Relaxed structures from a DFT study of SiN(CH3)2 adsorbed on Si-terminated MnP-type RhSi(011) (axes b < a < c)

They can include metastable forms and reference structures, such as a clean host or a free molecule. Learned potentials proposed many of the starting structures, and made any amorphous part.

A slab (C2H6NRh48Si49), relaxed in rev-vdW-DF2 with the first 48 atoms held:
106
Lattice="13.2151 0 0 -5.5688 11.9845 0 0 0 25" pbc="T T F"
Si 12.645 1.027 6
Si 5.431 1.414 6
Si 7.949 4.023 6
Si 0.735 4.41 6
Si 3.253 7.019 6
Si 9.255 7.406 6
Si -1.443 10.016 6
Si 4.559 10.403 6
Rh 10.353 0.718 6.726
Rh 1.421 2.201 6.726
Rh 5.657 3.714 6.726
Rh 9.94 5.197 6.726
Rh 0.961 6.71 6.726
Rh 5.244 8.194 6.726
Rh -3.735 9.707 6.726
Rh 0.548 11.19 6.726
Rh 3.475 0.243 6.992
Rh 7.711 1.756 6.992
Rh -1.221 3.239 6.992
Rh 3.015 4.752 6.992
Rh 7.298 6.235 6.992
Rh -1.681 7.748 6.992
Rh 2.602 9.231 6.992
Rh 6.838 10.744 6.992
Si 3.701 2.543 7.718
Si 9.702 2.93 7.718
Si -0.995 5.539 7.718
Si 5.006 5.926 7.718
Si 7.524 8.535 7.718
Si 0.31 8.922 7.718
Si 2.828 11.531 7.718
Si -4.386 11.918 7.718
Si 0.161 2.173 8.795
Si 6.162 2.559 8.795
Si 8.68 5.169 8.795
Si 1.466 5.556 8.795
Si 3.984 8.165 8.795
Si -3.23 8.552 8.795
Si -0.712 11.161 8.795
Si 5.289 11.548 8.795
Rh 6.848 0.35 9.521
Rh 11.084 1.863 9.521
Rh 2.152 3.346 9.521
Rh 6.388 4.859 9.521
Rh -2.544 6.343 9.521
Rh 1.692 7.856 9.521
Rh 5.975 9.339 9.521
Rh -3.004 10.852 9.521
Rh 4.22 1.395 9.737
Rh 8.445 2.922 9.738
Rh -0.472 4.393 9.729
Rh 3.748 5.916 9.738
Rh 8.046 7.393 9.74
Rh -0.947 8.909 9.735
Rh 3.37 10.413 9.766
Rh 7.571 11.891 9.778
Si 9.11 0.73 10.501
Si 1.921 1.087 10.506
Si 4.432 3.7 10.484
Si 10.45 4.088 10.493
Si -0.267 6.702 10.481
Si 5.758 7.075 10.485
Si 8.256 9.682 10.501
Si 1.064 10.075 10.483
Si 11.701 0.851 11.525
Si -2.359 9.78 11.64
Si 5.633 0.473 11.665
Si 0.92 3.443 11.672
Si 7.024 3.772 11.674
Si 9.449 6.464 11.667
Si 2.327 6.794 11.665
Si 4.785 9.441 11.657
Rh 3.3 0.191 12.264
Rh 7.754 1.565 12.313
Rh -1.363 3.17 12.256
Rh 3.012 4.567 12.27
Rh 7.152 6.151 12.27
Rh -1.675 7.582 12.276
Rh 2.47 9.178 12.278
Rh 5.015 2.631 12.51
Rh 9.243 4.16 12.513
Rh 0.33 5.642 12.493
Rh 4.553 7.156 12.509
Rh 8.832 8.649 12.532
Rh -0.144 10.168 12.505
Rh 6.812 10.582 12.457
Rh 4.242 11.638 12.531
Rh 0.654 1.126 12.69
Si 5.246 4.937 13.029
Si -1.977 5.341 13.043
Si 0.562 7.949 13.035
Si 1.871 11.338 13.049
Si 2.7 2.348 13.085
Si 6.55 8.293 13.104
Si -4.053 10.904 13.082
Si 9.922 2.015 13.27
Si 11.899 0.399 13.956
N 10.657 1.558 14.985
H -1.159 3.144 15.094
H 3.751 11.93 15.337
C 11.331 2.638 15.744
C 9.768 0.783 15.887
H 10.584 3.369 16.091
H 8.964 1.434 16.264
H 11.854 2.206 16.611
H 10.351 0.392 16.735

A slab (C2H6NRh48Si49), relaxed in rev-vdW-DF2 with the first 48 atoms held:
106
Lattice="13.2151 0 0 -5.5688 11.9845 0 0 0 25" pbc="T T F"
Si 12.645 1.027 6
Si 5.431 1.414 6
Si 7.949 4.023 6
Si 0.735 4.41 6
Si 3.253 7.019 6
Si 9.255 7.406 6
Si -1.443 10.016 6
Si 4.559 10.403 6
Rh 10.353 0.718 6.726
Rh 1.421 2.201 6.726
Rh 5.657 3.714 6.726
Rh 9.94 5.197 6.726
Rh 0.961 6.71 6.726
Rh 5.244 8.194 6.726
Rh -3.735 9.707 6.726
Rh 0.548 11.19 6.726
Rh 3.475 0.243 6.992
Rh 7.711 1.756 6.992
Rh -1.221 3.239 6.992
Rh 3.015 4.752 6.992
Rh 7.298 6.235 6.992
Rh -1.681 7.748 6.992
Rh 2.602 9.231 6.992
Rh 6.838 10.744 6.992
Si 3.701 2.543 7.718
Si 9.702 2.93 7.718
Si -0.995 5.539 7.718
Si 5.006 5.926 7.718
Si 7.524 8.535 7.718
Si 0.31 8.922 7.718
Si 2.828 11.531 7.718
Si -4.386 11.918 7.718
Si 0.161 2.173 8.795
Si 6.162 2.559 8.795
Si 8.68 5.169 8.795
Si 1.466 5.556 8.795
Si 3.984 8.165 8.795
Si -3.23 8.552 8.795
Si -0.712 11.161 8.795
Si 5.289 11.548 8.795
Rh 6.848 0.35 9.521
Rh 11.084 1.863 9.521
Rh 2.152 3.346 9.521
Rh 6.388 4.859 9.521
Rh -2.544 6.343 9.521
Rh 1.692 7.856 9.521
Rh 5.975 9.339 9.521
Rh -3.004 10.852 9.521
Rh 4.217 1.399 9.74
Rh 8.439 2.918 9.726
Rh 3.747 5.914 9.736
Rh 8.049 7.392 9.739
Rh -0.952 8.913 9.734
Rh 3.352 10.385 9.729
Rh 7.568 11.906 9.73
Rh -0.477 4.39 9.752
Si 9.119 0.726 10.464
Si 1.904 1.09 10.505
Si 4.434 3.706 10.489
Si 10.439 4.079 10.471
Si -0.272 6.712 10.475
Si 5.759 7.072 10.483
Si 8.248 9.701 10.489
Si 1.056 10.075 10.485
Si 11.694 0.812 11.644
Si 0.958 3.471 11.637
Si 5.613 0.475 11.669
Si 7.039 3.788 11.672
Si 9.451 6.453 11.668
Si 2.329 6.798 11.666
Si 4.755 9.433 11.65
Si -2.383 9.799 11.664
Rh 3.282 0.198 12.271
Rh 7.728 1.571 12.274
Rh -1.304 3.152 12.349
Rh 3.026 4.585 12.287
Rh 7.164 6.159 12.27
Rh -1.681 7.585 12.275
Rh 2.444 9.164 12.267
Rh 6.838 10.584 12.279
Rh 4.141 11.603 12.416
Rh 5.028 2.647 12.509
Rh 9.276 4.125 12.504
Rh 0.329 5.644 12.478
Rh 4.556 7.158 12.509
Rh 8.843 8.64 12.511
Rh -0.161 10.172 12.503
Rh 0.69 1.182 12.73
Si 5.267 4.949 13.044
Si -1.98 5.358 13.036
Si 0.551 7.95 13.032
Si 6.544 8.34 13.049
Si 1.848 11.344 13.05
Si 2.743 2.366 13.073
Si -4.155 10.933 13.071
Si 9.951 1.896 13.212
Si -0.668 2.2 14.417
N 10.655 1.675 14.95
H 5.368 11.559 14.86
H 10.2 3.695 15.446
C 10.568 0.333 15.567
H 9.522 0.103 15.831
C 10.16 2.697 15.906
H 9.114 2.477 16.172
H 11.188 0.309 16.479
H 10.78 2.69 16.817

A slab (C2H6NRh48Si49), relaxed in rev-vdW-DF2 with the first 48 atoms held:
106
Lattice="13.2151 0 0 -5.5688 11.9845 0 0 0 25" pbc="T T F"
Si 12.645 1.027 6
Si 5.431 1.414 6
Si 7.949 4.023 6
Si 0.735 4.41 6
Si 3.253 7.019 6
Si 9.255 7.406 6
Si -1.443 10.016 6
Si 4.559 10.403 6
Rh 10.353 0.718 6.726
Rh 1.421 2.201 6.726
Rh 5.657 3.714 6.726
Rh 9.94 5.197 6.726
Rh 0.961 6.71 6.726
Rh 5.244 8.194 6.726
Rh -3.735 9.707 6.726
Rh 0.548 11.19 6.726
Rh 3.475 0.243 6.992
Rh 7.711 1.756 6.992
Rh -1.221 3.239 6.992
Rh 3.015 4.752 6.992
Rh 7.298 6.235 6.992
Rh -1.681 7.748 6.992
Rh 2.602 9.231 6.992
Rh 6.838 10.744 6.992
Si 3.701 2.543 7.718
Si 9.702 2.93 7.718
Si -0.995 5.539 7.718
Si 5.006 5.926 7.718
Si 7.524 8.535 7.718
Si 0.31 8.922 7.718
Si 2.828 11.531 7.718
Si -4.386 11.918 7.718
Si 0.161 2.173 8.795
Si 6.162 2.559 8.795
Si 8.68 5.169 8.795
Si 1.466 5.556 8.795
Si 3.984 8.165 8.795
Si -3.23 8.552 8.795
Si -0.712 11.161 8.795
Si 5.289 11.548 8.795
Rh 6.848 0.35 9.521
Rh 11.084 1.863 9.521
Rh 2.152 3.346 9.521
Rh 6.388 4.859 9.521
Rh -2.544 6.343 9.521
Rh 1.692 7.856 9.521
Rh 5.975 9.339 9.521
Rh -3.004 10.852 9.521
Rh 4.218 1.395 9.737
Rh 8.452 2.924 9.74
Rh 3.749 5.918 9.74
Rh 8.044 7.39 9.735
Rh -0.947 8.912 9.738
Rh -0.478 4.388 9.76
Rh 3.364 10.413 9.774
Rh 7.575 11.885 9.754
Si 9.119 0.718 10.497
Si 1.92 1.09 10.502
Si 4.429 3.704 10.484
Si 10.452 4.088 10.511
Si -0.268 6.707 10.49
Si 5.755 7.081 10.483
Si 8.266 9.677 10.491
Si 1.064 10.072 10.495
Si 11.75 0.848 11.495
Si -2.362 9.796 11.649
Si 5.621 0.471 11.661
Si 0.919 3.452 11.688
Si 7.025 3.795 11.667
Si 9.455 6.487 11.663
Si 2.324 6.807 11.664
Si 4.773 9.467 11.664
Rh 3.295 0.204 12.271
Rh 7.739 1.576 12.282
Rh 3.013 4.578 12.275
Rh 7.154 6.173 12.271
Rh -1.673 7.601 12.293
Rh 2.473 9.191 12.306
Rh -1.364 3.15 12.37
Rh 6.795 10.6 12.441
Rh 5.021 2.642 12.505
Rh 9.251 4.192 12.529
Rh 0.328 5.651 12.506
Rh 4.549 7.166 12.507
Rh 8.829 8.668 12.539
Rh -0.145 10.177 12.518
Rh 4.243 11.672 12.622
Rh 0.656 1.13 12.712
Si 5.249 4.951 13.03
Si 0.565 7.96 13.045
Si 9.918 2.008 13.092
Si 2.706 2.363 13.084
Si -1.971 5.37 13.059
Si 6.535 8.315 13.098
Si -4.075 10.924 13.089
Si 1.863 11.348 13.063
Si 11.9 0.365 13.964
N 11.702 0.502 15.659
H 4.525 11.126 15.694
H 0.033 1.916 15.837
C 5.066 11.802 16.373
C 12.494 1.42 16.465
H 9.91 0.539 16.793
H 11.852 2.195 16.921
H 5.48 11.204 17.204
H -0.204 0.877 17.275

A slab (C2H6NRh48Si49), relaxed in rev-vdW-DF2 with the first 48 atoms held:
106
Lattice="13.2151 0 0 -5.5688 11.9845 0 0 0 25" pbc="T T F"
Si 12.645 1.027 6
Si 5.431 1.414 6
Si 7.949 4.023 6
Si 0.735 4.41 6
Si 3.253 7.019 6
Si 9.255 7.406 6
Si -1.443 10.016 6
Si 4.559 10.403 6
Rh 10.353 0.718 6.726
Rh 1.421 2.201 6.726
Rh 5.657 3.714 6.726
Rh 9.94 5.197 6.726
Rh 0.961 6.71 6.726
Rh 5.244 8.194 6.726
Rh -3.735 9.707 6.726
Rh 0.548 11.19 6.726
Rh 3.475 0.243 6.992
Rh 7.711 1.756 6.992
Rh -1.221 3.239 6.992
Rh 3.015 4.752 6.992
Rh 7.298 6.235 6.992
Rh -1.681 7.748 6.992
Rh 2.602 9.231 6.992
Rh 6.838 10.744 6.992
Si 3.701 2.543 7.718
Si 9.702 2.93 7.718
Si -0.995 5.539 7.718
Si 5.006 5.926 7.718
Si 7.524 8.535 7.718
Si 0.31 8.922 7.718
Si 2.828 11.531 7.718
Si -4.386 11.918 7.718
Si 0.161 2.173 8.795
Si 6.162 2.559 8.795
Si 8.68 5.169 8.795
Si 1.466 5.556 8.795
Si 3.984 8.165 8.795
Si -3.23 8.552 8.795
Si -0.712 11.161 8.795
Si 5.289 11.548 8.795
Rh 6.848 0.35 9.521
Rh 11.084 1.863 9.521
Rh 2.152 3.346 9.521
Rh 6.388 4.859 9.521
Rh -2.544 6.343 9.521
Rh 1.692 7.856 9.521
Rh 5.975 9.339 9.521
Rh -3.004 10.852 9.521
Rh 4.218 1.393 9.739
Rh 8.442 2.92 9.736
Rh -0.473 4.392 9.729
Rh 3.744 5.918 9.733
Rh 8.048 7.394 9.738
Rh 3.356 10.382 9.717
Rh 7.573 11.907 9.737
Rh -0.945 8.921 9.777
Si 9.126 0.705 10.48
Si 1.928 1.086 10.499
Si 4.424 3.709 10.48
Si 10.449 4.083 10.473
Si -0.256 6.702 10.484
Si 5.748 7.078 10.481
Si 8.241 9.694 10.497
Si 1.087 10.066 10.453
Si -2.414 9.81 11.605
Si 5.607 0.46 11.668
Si 11.711 0.789 11.668
Si 0.921 3.465 11.663
Si 7.005 3.793 11.663
Si 9.444 6.469 11.655
Si 2.288 6.806 11.685
Si 4.742 9.455 11.66
Rh 2.433 9.165 12.233
Rh 3.315 0.174 12.297
Rh 7.7 1.572 12.261
Rh -1.381 3.165 12.253
Rh 3.006 4.591 12.268
Rh 7.139 6.17 12.263
Rh 6.844 10.566 12.283
Rh -1.716 7.595 12.371
Rh 0.717 1.173 12.52
Rh 5.011 2.649 12.496
Rh 9.23 4.163 12.488
Rh 0.307 5.654 12.484
Rh 4.531 7.165 12.504
Rh 8.856 8.645 12.544
Rh -0.21 10.114 12.505
Rh 4.14 11.629 12.5
Si 9.932 1.95 13.033
Si 2.711 2.358 13.048
Si 5.238 4.956 13.037
Si -1.994 5.326 13.03
Si 6.532 8.337 13.045
Si 1.821 11.314 13.019
Si -4.153 10.951 13.088
Si 0.619 7.93 13.273
Si -1.577 9.034 14.283
N 0.226 8.069 15.076
H -0.555 6.103 15.252
H 1.107 9.975 15.366
C -0.009 6.839 15.855
C 0.99 9.025 15.9
H 1.99 8.621 16.131
H 0.95 6.391 16.165
H -0.599 7.08 16.755
H 0.447 9.21 16.841

A slab (C2H6NRh48Si49), relaxed in rev-vdW-DF2 with the first 48 atoms held:
106
Lattice="13.2151 0 0 -5.5688 11.9845 0 0 0 25" pbc="T T F"
Si 12.645 1.027 6
Si 5.431 1.414 6
Si 7.949 4.023 6
Si 0.735 4.41 6
Si 3.253 7.019 6
Si 9.255 7.406 6
Si -1.443 10.016 6
Si 4.559 10.403 6
Rh 10.353 0.718 6.726
Rh 1.421 2.201 6.726
Rh 5.657 3.714 6.726
Rh 9.94 5.197 6.726
Rh 0.961 6.71 6.726
Rh 5.244 8.194 6.726
Rh -3.735 9.707 6.726
Rh 0.548 11.19 6.726
Rh 3.475 0.243 6.992
Rh 7.711 1.756 6.992
Rh -1.221 3.239 6.992
Rh 3.015 4.752 6.992
Rh 7.298 6.235 6.992
Rh -1.681 7.748 6.992
Rh 2.602 9.231 6.992
Rh 6.838 10.744 6.992
Si 3.701 2.543 7.718
Si 9.702 2.93 7.718
Si -0.995 5.539 7.718
Si 5.006 5.926 7.718
Si 7.524 8.535 7.718
Si 0.31 8.922 7.718
Si 2.828 11.531 7.718
Si -4.386 11.918 7.718
Si 0.161 2.173 8.795
Si 6.162 2.559 8.795
Si 8.68 5.169 8.795
Si 1.466 5.556 8.795
Si 3.984 8.165 8.795
Si -3.23 8.552 8.795
Si -0.712 11.161 8.795
Si 5.289 11.548 8.795
Rh 6.848 0.35 9.521
Rh 11.084 1.863 9.521
Rh 2.152 3.346 9.521
Rh 6.388 4.859 9.521
Rh -2.544 6.343 9.521
Rh 1.692 7.856 9.521
Rh 5.975 9.339 9.521
Rh -3.004 10.852 9.521
Rh 8.442 2.918 9.711
Rh -0.472 4.389 9.734
Rh 3.749 5.915 9.737
Rh 8.045 7.388 9.74
Rh -0.946 8.92 9.739
Rh 3.349 10.377 9.727
Rh 7.571 11.912 9.739
Rh 4.227 1.409 9.755
Si 9.143 0.693 10.466
Si 1.933 1.075 10.5
Si 4.444 3.701 10.49
Si 10.451 4.074 10.476
Si -0.263 6.7 10.483
Si 5.751 7.078 10.489
Si 8.246 9.701 10.482
Si 1.084 10.061 10.494
Si 5.614 0.408 11.604
Si 6.994 3.826 11.627
Si 11.672 0.785 11.677
Si 0.922 3.446 11.667
Si 9.439 6.461 11.668
Si 2.32 6.786 11.671
Si 4.714 9.466 11.679
Si -2.406 9.775 11.657
Rh 7.662 1.639 12.176
Rh 3.055 4.541 12.249
Rh 3.314 0.158 12.3
Rh -1.39 3.149 12.265
Rh 7.137 6.159 12.285
Rh -1.678 7.562 12.268
Rh 2.423 9.152 12.305
Rh 6.82 10.576 12.263
Rh -0.185 10.135 12.444
Rh 0.71 1.162 12.512
Rh 9.23 4.161 12.487
Rh 0.332 5.62 12.496
Rh 4.54 7.151 12.508
Rh 8.824 8.632 12.502
Rh 4.061 11.63 12.508
Rh 5.048 2.575 12.709
Si 9.901 1.935 13.046
Si -1.981 5.33 13.031
Si 6.523 8.343 13.041
Si 2.712 2.326 13.075
Si 5.249 4.938 13.073
Si 0.544 7.934 13.059
Si -4.16 10.931 13.057
Si 1.757 11.31 13.324
Si 6.471 1.325 14.251
H 6.979 3.949 15.176
N 6.989 1.926 15.774
C 7.175 3.339 16.068
H 8.218 3.528 16.383
H 7.12 0 16.614
C 7.294 1.047 16.894
H 6.503 3.673 16.88
H 8.352 1.158 17.195
H 6.664 1.288 17.769
